Relaxed point defects in ScGe2 (Cmcm)

Each is one defect in a periodic cell, named by the atoms that it adds and removes. Nearby atoms may have rearranged, and its site needn't be the most stable one. Unless it was free, the lattice is the bulk crystal's, which may come from another functional.

Ba in place of one Sc atom (BaGe36Sc17), relaxed in r2SCAN:
54
Lattice="-5.7929 -7.5494 0 0 -15.0988 0 0 0 11.359" pbc="T T T"
Ba -5.785 -20.413 0.949
Ge -3.301 -18.507 0.948
Ge -5.788 -15.919 0.948
Ge -1.917 -15.95 0.948
Sc -3.894 -13.556 0.948
Ge -5.788 -11.329 0.948
Ge -2.478 -10.966 0.948
Ge -3.866 -8.403 0.948
Sc -1.889 -6.007 0.948
Ge -5.789 -14.267 2.843
Sc -3.867 -16.644 2.883
Ge -1.983 -14.354 2.877
Ge -3.918 -11.376 2.932
Sc -5.789 -9.126 2.863
Sc -1.917 -9.095 2.881
Ge -3.801 -6.807 2.878
Ge -1.866 -3.829 2.932
Ge -5.789 -18.538 3.433
Sc -5.788 -21.15 4.794
Ge -3.76 -19.013 4.778
Ge -1.936 -16.014 4.755
Ge -5.789 -15.909 4.766
Sc -3.88 -13.582 4.75
Ge -2.025 -11.464 4.777
Ge -5.788 -11.344 4.784
Ge -3.848 -8.466 4.755
Sc -1.904 -6.033 4.75
Ge -5.788 -18.873 6.629
Sc -3.867 -16.706 6.628
Ge -1.954 -14.324 6.628
Ge -5.789 -14.182 6.628
Ge -3.909 -11.32 6.628
Sc -1.917 -9.158 6.628
Sc -5.789 -9.124 6.628
Ge -3.83 -6.776 6.628
Ge -1.875 -3.77 6.628
Sc -5.788 -21.149 8.462
Ge -3.76 -19.013 8.478
Ge -1.936 -16.014 8.501
Ge -5.789 -15.909 8.489
Sc -3.88 -13.582 8.505
Ge -2.025 -11.464 8.478
Ge -5.788 -11.344 8.471
Ge -3.848 -8.466 8.5
Sc -1.905 -6.033 8.505
Ge -5.789 -18.54 9.824
Ge -3.917 -11.376 10.324
Ge -1.865 -3.83 10.324
Sc -3.868 -16.644 10.372
Ge -1.983 -14.353 10.378
Ge -5.789 -14.267 10.412
Sc -5.789 -9.126 10.392
Sc -1.917 -9.096 10.374
Ge -3.801 -6.806 10.378

Ba in place of one Ge atom (BaGe35Sc18), relaxed in r2SCAN:
54
Lattice="-5.7929 -7.5494 0 0 -15.0988 0 0 0 11.359" pbc="T T T"
Sc -5.788 -21.054 0.948
Ge -3.813 -18.898 0.948
Ge -5.789 -16.026 0.948
Ge -1.836 -15.995 0.948
Sc -3.685 -13.712 0.948
Ba -5.788 -11.36 0.948
Ge -1.971 -11.349 0.949
Ge -3.948 -8.445 0.948
Sc -2.098 -6.161 0.948
Sc -3.854 -16.635 2.837
Ge -5.788 -14.281 2.782
Sc -1.93 -9.086 2.837
Ge -5.789 -18.84 2.87
Ge -1.874 -14.283 2.863
Ge -3.909 -6.733 2.863
Ge -3.645 -11.304 3.034
Sc -5.788 -8.995 3.035
Ge -2.139 -3.756 3.033
Ge -5.788 -15.918 4.727
Sc -3.873 -13.542 4.721
Ge -5.788 -11.327 4.685
Sc -1.91 -5.993 4.721
Sc -5.788 -21.065 4.786
Ge -3.905 -18.885 4.78
Ge -1.963 -15.92 4.782
Ge -1.878 -11.336 4.78
Ge -3.821 -8.37 4.782
Ge -5.789 -18.825 6.628
Sc -3.891 -16.636 6.628
Ge -5.788 -14.234 6.628
Ge -1.953 -14.2 6.628
Ge -3.816 -11.286 6.628
Sc -5.788 -9.107 6.628
Sc -1.893 -9.087 6.628
Ge -3.83 -6.651 6.628
Ge -1.968 -3.737 6.628
Sc -5.788 -21.066 8.47
Ge -3.905 -18.885 8.475
Ge -5.789 -15.917 8.528
Ge -1.963 -15.92 8.474
Sc -3.873 -13.542 8.535
Ge -1.879 -11.336 8.475
Ge -3.821 -8.37 8.474
Sc -1.91 -5.993 8.534
Ge -5.788 -11.327 8.57
Ge -3.645 -11.304 10.222
Sc -5.788 -8.995 10.22
Ge -2.138 -3.755 10.222
Ge -5.788 -18.84 10.386
Sc -3.854 -16.636 10.419
Ge -1.874 -14.283 10.392
Sc -1.93 -9.086 10.419
Ge -3.909 -6.733 10.392
Ge -5.788 -14.281 10.473
